Relaxed structures: amorphous Zr41Al28La20Nb11 oxide

A learned potential made each cell by melting and quenching, and DFT then relaxed it at 0 K.

A cell of the glass, with its volume free (Al9La7Nb4O62Zr14), relaxed in r2SCAN+rVV10:
96
Lattice="10.8135 0 0 0 10.8135 0 0 0 10.8135" pbc="T T T"
O 4.132 7.598 0.114
O 5.311 3.746 0.327
O 7.977 4.752 0.328
O 5.826 9.894 0.292
O 9.998 2.399 0.453
Zr 2.554 8.824 0.498
O 7.342 7.726 0.569
Zr 7.615 10.801 0.903
O 4.226 1.272 1.054
Nb 0.128 0.86 1.201
O 10.574 5.16 1.309
Al 7.437 6.15 1.324
O 1.544 7.305 1.33
Al 5.623 2.366 1.382
O 1.539 10.384 1.576
O 5.729 6.267 1.832
O 7.247 1.682 1.876
O 2.672 4.92 1.857
Zr 5.585 8.382 1.878
O 3.695 9.369 2.168
O 9.485 0.333 2.272
Nb 1.165 5.867 2.439
O 1.103 1.901 2.482
La 8.903 3.516 2.515
O 7.116 9.636 2.505
Zr 3.069 0.698 2.672
O 8.312 5.835 2.781
O 5.563 3.23 2.966
O 0.37 4.278 3.622
La 4.63 5.286 3.64
O 0.168 7.365 3.638
O 4.776 0.399 3.695
O 5.086 7.892 3.807
O 3.13 2.529 3.876
O 2.397 6.116 4.101
Nb 1.32 2.9 4.34
La 8.304 10.575 4.304
La 2.9 8.648 4.412
Al 8.264 5.861 4.538
Zr 5.419 2.016 4.6
O 8.387 4.064 4.612
O 2.022 0.065 4.661
O 8.327 7.947 4.744
O 7.304 1.669 5.074
O 10.724 1.838 5.082
O 6.596 6.012 5.119
Nb 10.251 7.834 5.277
O 10.291 9.796 5.39
Zr 6.145 8.127 5.572
O 9.708 5.991 5.715
O 4.867 3.8 5.84
O 1.791 3.872 5.986
O 4.216 6.397 6.044
O 1.327 7.705 6.077
O 4.37 9.154 6.134
O 7 9.875 6.179
Zr 0.742 0.282 6.277
Zr 2.334 5.957 6.256
O 4.545 1.26 6.396
La 8.769 3.059 6.588
Zr 5.954 5.322 7.022
Al 4.164 10.546 7.144
Al 4.629 2.732 7.287
O 6.317 7.333 7.35
O 9.781 7.849 7.344
O 7.929 5.188 7.507
O 2.416 10.688 7.511
O 0.257 2.006 7.641
Al 9.462 6.095 7.605
O 8.349 0.968 7.834
O 6.251 3.192 7.819
Al 7.169 10.502 7.808
O 10.577 4.748 7.974
O 10.752 10.336 8.146
Zr 1.546 3.584 8.188
O 2.554 5.448 8.169
O 3.435 2.879 8.518
O 5.427 10.566 8.458
O 7.893 9.302 8.896
O 5.624 5.41 9.135
Al 1.642 10.436 9.116
Zr 9.83 1.333 9.219
O 8.814 3.179 9.218
Zr 9.834 8.683 9.172
O 9.575 6.594 9.497
La 6.03 7.935 9.481
Zr 6.763 3.657 9.739
O 1.05 8.879 9.859
O 3.274 10.326 9.983
O 0.918 0.92 10.131
O 1.187 4.047 10.083
Zr 10.047 4.677 10.185
Al 4.871 0.348 10.265
O 6.344 1.527 10.348
La 3.543 5.132 10.474
O 9.405 10.579 10.593

A cell of the glass, with its volume free (Al11La7Nb4O67Zr15), relaxed in r2SCAN+rVV10:
104
Lattice="11.1855 0 0 0 11.1855 0 0 0 11.1855" pbc="T T T"
O 10.941 7.011 0.138
Zr 10.565 4.983 0.221
O 1.819 2.153 0.392
O 1.48 5.064 0.378
Zr 2.436 10.521 0.365
O 0.387 11.088 0.36
Al 4.981 8.147 0.644
Al 9.913 10.543 0.697
O 4.505 9.795 0.967
Zr 11.177 1.941 1.078
O 8.736 5.56 1.131
O 2.128 8.662 1.096
O 4.079 5.154 1.35
O 9.779 8.938 1.305
O 7.815 2.433 1.812
La 3.598 2.573 1.842
Zr 0.43 8.103 1.826
O 9.781 0.58 1.994
O 10.472 3.751 2.03
La 7.768 7.969 1.95
O 3.136 0.288 2.187
O 5.421 7.426 2.16
O 6.837 10.411 2.187
Zr 8.314 4.171 2.51
O 0.814 1.652 2.998
O 0.616 9.84 2.976
Zr 4.738 10.568 2.99
Zr 7.843 0.831 3.062
O 5.592 1.298 3.058
Zr 4.539 5.896 3.224
O 6.555 4.973 3.33
O 0.201 6.82 3.293
O 3.367 4.123 3.657
Nb 11.057 0.124 3.763
O 9.343 10.103 3.822
O 3.14 6.96 4.009
O 7.357 7.954 4.282
O 9.628 1.478 4.36
O 7.244 2.475 4.516
O 9.033 4.66 4.474
La 0.048 3.38 4.611
O 4.315 9.35 4.586
O 4.06 0.77 4.906
Al 5.564 1.752 4.879
O 7.166 10.877 4.947
Al 0.286 7.331 4.961
Al 3.074 8.227 5.205
Nb 8.42 9.414 5.292
O 0.83 0.324 5.378
Al 3.312 3.838 5.405
Zr 6.865 4.367 5.395
O 9.762 7.725 5.363
O 5.013 3.344 5.545
O 5.343 6.06 5.546
O 1.369 8.545 5.491
O 2.099 2.612 5.637
Al 9.414 5.998 5.616
Al 6.645 7.239 5.725
Al 2.531 0.904 5.803
O 0.01 5.732 5.923
O 7.811 6.023 6.276
La 8.515 1.425 6.471
O 2.846 5.172 6.467
O 6.099 1.276 6.617
O 9.433 10.199 6.624
O 6.895 8.649 6.706
O 10.402 3.077 6.8
La 5.08 10.395 6.772
O 3.587 7.795 6.879
O 2.797 10.752 6.93
O 7.378 3.424 7.112
Al 4.341 6.006 7.206
La 0.721 10.044 7.549
O 3.896 1.924 7.84
Zr 1.189 5.474 7.81
Nb 5.662 2.782 7.947
O 5.009 4.506 7.961
O 0.721 7.509 8.098
O 5.389 6.96 8.353
O 9.543 1.058 8.543
Zr 10.88 2.594 8.674
O 1.503 3.664 8.699
O 7.365 10.261 8.742
O 1.07 1.115 8.762
Zr 6.797 8.213 8.918
O 2.817 6.041 8.968
O 8.528 7.262 8.998
Zr 3.422 8.154 8.964
O 4.935 9.479 9.059
Al 8.977 10.741 9.226
O 10.732 5.351 9.255
O 10.266 9.546 9.342
Zr 10.396 7.524 9.446
Zr 2.749 2.042 9.452
O 6.209 2.04 9.518
O 2.186 9.529 9.659
O 3.76 3.627 10.459
O 3.753 0.661 10.583
O 10.4 3.032 10.669
La 6.131 11.105 10.699
O 3.949 7.216 10.794
Nb 3.165 5.326 10.877
O 8.592 11.055 10.907
O 6.57 8.379 11.025

A cell of the glass, with its volume free (Al10La8Nb4O67Zr15), relaxed in r2SCAN+rVV10:
104
Lattice="11.0498 0 0 0 11.0498 0 0 0 11.0498" pbc="T T T"
O 7.52 2.549 0.092
Zr 9.67 3.195 0.359
O 4.867 4.269 0.468
Al 6.893 4.239 0.727
Al 3.597 8.436 0.716
La 1.778 4.985 0.83
O 4.471 9.961 1.072
O 8.689 4.594 1.245
Al 4.99 6.082 1.219
Al 10.252 0.304 1.306
O 6.688 5.964 1.31
O 7.092 10.923 1.317
O 10.018 9.673 1.533
O 0.929 0.516 1.618
O 2.737 2.682 1.584
O 0.211 3.403 1.553
O 2.076 8.377 1.733
O 9.331 1.543 2.125
O 4.857 7.768 2.102
O 5.065 1.259 2.271
O 6.495 3.455 2.373
Zr 7.269 1.572 2.546
Zr 4.405 3.166 2.513
O 7.726 8.566 2.633
Zr 6.097 9.648 2.551
O 4.068 5.396 2.655
O 0.811 5.889 2.729
La 2.878 10.869 2.711
La 8.283 6.149 2.972
Al 9.288 9.218 3.072
La 0.373 2.172 3.481
O 10.114 7.749 3.479
Zr 1.111 7.768 3.54
O 6.858 0.016 3.97
O 9.817 4.138 4.036
Zr 4.489 6.967 3.995
Al 0.284 5.038 4.166
O 4.64 9.325 4.245
O 1.131 9.712 4.196
O 2.352 1.171 4.43
O 8.128 2.202 4.407
O 6.505 7.053 4.399
O 9.471 10.354 4.423
O 4.386 2.908 4.602
O 1.513 3.932 4.672
O 2.669 7.232 4.717
O 6.825 4.416 5.146
O 0.35 6.321 5.349
Zr 8.18 0.48 5.581
Nb 8.601 3.741 5.603
O 8.815 5.857 5.592
O 10.532 1.392 5.653
Al 5.197 4.002 5.686
O 4.685 5.69 5.661
Zr 0.124 10.353 5.829
Zr 3.103 1.87 6.139
Zr 4.97 9.719 6.217
Zr 6.877 6.425 6.253
La 2.375 5.3 6.568
O 6.839 10.378 6.677
O 10.093 3.935 6.77
Nb 10.188 6.849 6.821
O 8.391 7.862 6.817
O 11.018 8.505 6.769
O 1.566 0.126 6.93
O 7.964 2.247 6.865
O 4.118 0.322 6.952
Al 0.02 2.48 6.966
O 5.768 8.005 6.998
O 1.701 2.888 7.147
O 4.303 3.477 7.118
O 9.397 10.606 7.179
O 3.535 8.804 7.523
O 7.352 4.773 7.57
O 0.578 5.924 7.922
Zr 7.586 9.065 8.257
O 10.506 1.763 8.43
O 4.334 5.803 8.444
Zr 2.582 10.332 8.54
O 9.411 6.456 8.669
Zr 7.604 2.851 8.849
Nb 9.74 0.156 9.031
Zr 4.691 7.77 8.984
O 5.622 2.47 9.089
Al 7.823 5.704 9.086
O 6.865 7.217 9.082
O 7.905 0.732 9.165
O 5.779 9.552 9.239
Nb 4.667 4.137 9.356
Al 10.686 5.301 9.358
O 0.657 10.46 9.403
O 9.047 4.231 9.563
O 9.172 9.368 9.565
O 3.34 0.639 9.736
O 2.981 3.737 9.837
O 6.634 4.672 9.953
O 2.904 8.835 10.066
O 0.331 3.842 10.16
La 5.664 0.47 10.572
La 1.554 1.843 10.578
O 0.265 6.38 10.68
O 10.123 1.069 10.796
La 0.234 8.571 10.81
O 4.16 6.911 10.937

A cell of the glass, with its volume free (Al10La6Nb4O64Zr15), relaxed in r2SCAN+rVV10:
99
Lattice="10.8476 0 0 0 10.8476 0 0 0 10.8476" pbc="T T T"
O 1.511 2.793 0.144
O 7.371 1.698 0.343
O 9.695 2.347 0.443
Zr 1.361 10.006 0.449
O 3.761 3.758 0.498
O 8.869 9.979 0.622
Al 4.323 10.464 0.584
Nb 0.246 6.895 0.662
Al 3.05 2.088 0.856
O 6.701 7.208 1.015
O 5.711 9.479 0.968
O 4.698 1.239 1.317
O 1.759 5.565 1.445
O 0.332 0.405 1.597
Zr 9.03 0.796 1.557
O 6.276 4.513 1.599
O 3.056 9.873 1.687
Zr 6.225 2.544 1.777
Zr 7.884 5.796 1.878
O 0.983 8.31 1.871
O 9.941 6.241 2.011
O 4.262 7.439 2.237
La 3.964 5.156 2.472
O 2.473 1.815 2.556
Zr 6.015 8.453 2.697
O 7.877 2.009 2.936
Zr 2.629 8.442 3.132
O 10.61 2.903 3.437
O 6.859 10.32 3.352
Zr 0.803 1.194 3.505
O 5.236 2.827 3.53
O 7.291 7.105 3.471
O 9.679 0.246 3.592
O 8.369 4.665 3.572
Al 8.931 3.072 4.049
O 2.348 6.634 4.025
La 4.112 0.814 4.136
La 0.331 5.286 4.076
O 4.504 9.04 4.211
O 1.881 9.956 4.314
Nb 8.017 0.166 4.664
O 3.163 4.046 4.743
O 5.21 5.496 4.691
Al 5.034 3.671 5.087
O 9.996 7.061 5.157
O 1.814 1.358 5.283
O 8.604 1.931 5.36
La 7.447 5.814 5.527
O 9.784 4.056 5.681
Zr 3.39 5.902 5.712
O 8.615 9.637 5.817
O 6.625 0.476 5.965
O 4.447 2.213 6.004
Al 4.391 8.876 5.977
O 6.572 3.638 6.068
Al 1.856 10.553 6.066
O 3.645 10.379 6.441
O 1.621 5.327 6.482
O 3.272 7.71 6.644
Nb 9.907 8.103 6.65
O 5.93 8.501 6.611
O 0.514 9.482 6.755
O 10.481 1.288 7.004
La 2.338 3.06 7.009
Nb 9.388 2.794 7.069
O 4.329 4.867 7.302
O 8.154 7.484 7.256
Zr 5.953 2.175 7.477
Zr 7.166 9.714 7.461
O 1.833 0.41 7.813
O 8.553 4.515 8.042
O 10.488 6.963 7.965
O 7.977 1.891 8.052
Al 0.041 10.756 8.081
O 5.762 0.192 8.274
O 9.348 9.745 8.411
O 4.045 2.175 8.525
La 1.94 6.787 8.519
Zr 3.722 0.196 8.576
O 10.303 2.945 8.895
Zr 8.403 6.214 9.046
O 2.571 4.541 9.126
O 6.246 3.388 9.243
O 6.371 6.211 9.197
Zr 4.677 4.723 9.3
O 7.149 8.813 9.38
O 0.261 0.311 9.823
O 4.133 9.427 9.841
Zr 8.252 3.095 9.884
Al 8.783 9.11 10.011
O 3.992 6.53 10.091
Al 0.18 2.029 10.231
O 0.539 5.577 10.202
O 1.035 8.311 10.208
Zr 5.536 7.859 10.331
O 9.374 7.476 10.463
O 2.907 0.593 10.594
O 8.384 4.932 10.743
Al 1.943 4.492 10.803

A cell of the glass, with its volume free (Al10La8Nb4O65Zr14), relaxed in r2SCAN+rVV10:
101
Lattice="10.9049 0 0 0 10.9049 0 0 0 10.9049" pbc="T T T"
O 0.579 9.337 0.034
Zr 4.895 4.605 0.205
Al 2.736 7.411 0.322
O 4.143 6.425 0.577
O 8.024 8.867 0.631
O 5.444 2.725 0.743
O 3.038 3.755 0.726
Al 3.767 1.912 0.78
O 4.808 0.406 0.902
O 0.089 2.38 0.98
Al 9.117 7.506 1.06
Al 3.779 9.957 1.182
O 10.283 10.894 1.531
Al 7.819 4.881 1.552
O 7.743 0.646 1.745
O 1.851 7.718 1.763
O 2.211 10.436 1.808
Al 0.768 9.22 1.896
O 8.313 3.268 1.998
O 6.107 5.082 2.042
O 9.053 6.048 2.097
O 4.87 8.837 2.077
O 0.665 4.655 2.2
O 10.002 8.522 2.174
Al 8.684 9.993 2.154
Zr 9.729 1.768 2.512
O 3.357 1.895 2.539
La 6.159 2.024 2.815
Zr 2.219 3.552 2.957
Al 10.449 5.535 3.212
O 7.567 8.861 3.192
O 0.819 1.904 3.543
O 3.748 4.734 3.666
Al 5.464 5.209 3.718
O 1.023 9.394 3.742
O 9.178 10.891 3.73
Zr 2.188 0.218 3.784
Zr 5.741 8.882 3.869
O 0.485 6.731 4.049
La 2.55 7.48 4.033
O 5.378 6.886 4.372
O 3.709 9.739 4.375
O 9.319 2.507 4.548
O 6.614 4.067 4.476
O 9.28 5.481 4.55
La 9.518 8.049 4.467
O 6.067 10.896 4.522
O 1.486 3.977 4.878
O 3.518 1.388 5.022
O 1.155 0.35 5.61
Zr 0.335 2.346 5.636
Zr 8.411 4.088 5.606
La 8.139 0.483 5.727
Nb 4.569 0.177 5.931
O 7.497 8.1 6.091
O 3.009 6.495 6.303
O 9.696 9.421 6.255
Zr 2.834 4.431 6.383
O 4.829 4.333 6.595
O 4.862 9.214 6.703
O 10.143 3.672 6.78
O 5.637 1.309 6.894
O 7.791 2.546 6.879
La 5.573 6.673 6.916
O 1.998 2.579 6.996
O 10.156 1.082 7.077
Zr 0.45 10.223 7.154
O 3.272 0.169 7.544
O 7.578 5.077 7.503
Nb 8.336 8.728 7.699
O 1.542 8.358 7.851
O 7.6 10.359 7.913
Zr 5.933 3.167 7.951
Al 2.465 6.742 8.093
O 9.625 6.951 8.07
O 2.118 4.994 8.168
Zr 9.332 2.481 8.448
Nb 2.439 1.678 8.629
O 4.082 7.372 8.602
Zr 3.939 9.395 8.587
O 9.938 9.468 8.665
O 7.208 7.496 8.792
O 1.233 0.055 8.86
O 4.173 2.389 8.876
Nb 8.465 5.813 9.065
O 0.661 2.496 9.236
O 5.43 4.772 9.246
O 7.341 2.582 9.312
O 9.529 4.324 9.476
Zr 0.157 8.066 9.52
O 5.587 9.776 9.517
O 9.414 1.007 9.867
O 1.758 6.75 9.922
La 7.028 0.581 10.379
O 2.498 1.301 10.599
La 0.814 4.384 10.604
O 9.886 6.782 10.57
Zr 0.322 0.691 10.721
O 3.432 8.947 10.67
O 7.487 5.731 10.862
La 5.961 7.886 10.873

A cell of the glass, with its volume free (Al10La7Nb3O63Zr15), relaxed in r2SCAN+rVV10:
98
Lattice="10.8136 0 0 0 10.8136 0 0 0 10.8136" pbc="T T T"
O 6.46 5.802 0.125
O 0.638 2.018 0.223
Zr 7.229 7.737 0.179
Zr 6.917 0.765 0.434
O 1.194 5.374 0.572
O 8.472 2.355 0.67
Zr 4.361 6.168 0.75
Al 1.153 7.103 0.889
La 4.058 9.652 0.937
O 7.062 9.6 1.002
Al 10.066 1.547 1.146
O 2.878 7.49 1.061
O 9.804 10.575 1.277
O 5.133 0.848 1.483
O 3.835 4.3 1.707
Zr 3.663 2.126 1.834
O 2.52 0.329 2.041
O 6.612 3.952 1.985
O 8.088 7.503 2.077
O 0.179 7.115 2.376
O 7.511 0.922 2.515
O 10.156 2.341 2.722
La 0.957 4.474 2.677
O 5.302 6.31 2.669
Zr 8.137 2.945 2.819
Zr 8.213 9.791 2.845
Al 5.133 4.419 2.988
O 9.387 4.673 3.3
O 2.239 2.498 3.428
O 2.323 6.35 3.538
O 4.776 2.702 3.63
Zr 9.059 6.624 3.627
O 6.472 9.176 3.611
Al 6.086 7.475 3.825
Al 1.063 7.547 3.866
Zr 2.007 0.325 3.973
O 9.568 8.656 3.999
O 0.095 0.37 4.415
O 1.746 9.056 4.448
O 7.522 2.723 4.647
O 7.32 6.478 4.643
O 4.455 4.897 4.687
Al 3.577 6.412 4.699
O 4.643 7.789 4.808
O 3.842 10.696 4.784
O 8.385 10.754 4.763
La 6.154 0.724 4.99
O 10.777 6.692 5.017
O 1.31 4.328 5.224
La 10.347 2.651 5.251
Zr 3.221 3.198 5.284
Zr 9.986 9.839 5.588
O 1.911 1.658 5.811
Zr 3.619 9.127 6.038
La 6.588 4.327 6.211
O 2.692 6.95 6.178
O 4.757 2.519 6.417
O 8.895 4.063 6.395
Zr 0.831 5.868 6.7
O 10.378 0.805 6.906
O 5.197 9.986 7.021
O 2.114 10.08 7.139
O 2.944 4.569 7.244
O 5.328 6.122 7.203
O 8.531 9.765 7.162
Al 1.319 0.831 7.252
O 7.145 1.386 7.363
O 10.782 8.587 7.405
O 9.576 6.243 7.646
O 0.339 4.2 7.822
Nb 3.716 6.148 7.981
Nb 8.688 0.796 8.114
Zr 8.856 8.041 8.157
Nb 9.228 4.359 8.302
O 3.806 8.232 8.271
O 2.001 1.739 8.534
O 7.255 4.294 8.496
O 1.663 6.673 8.516
La 4.618 1.458 8.609
Al 5.439 9.087 8.587
O 9.367 2.456 8.71
O 6.883 8.063 8.765
Zr 1.615 8.802 8.785
O 0.299 10.589 9.412
La 1.762 3.952 9.676
O 3.854 5.36 9.73
O 5.535 10.458 9.735
O 8.379 0.077 9.789
O 2.736 10.244 9.94
Al 1.705 0.904 10.114
O 9.073 8.311 10.129
O 6.14 2.379 10.166
O 9.138 4.802 10.175
Zr 7.281 4.02 10.595
O 0.684 8.416 10.648
Al 10.161 9.668 10.614
O 3.186 2.115 10.66
O 5.205 7.906 10.812
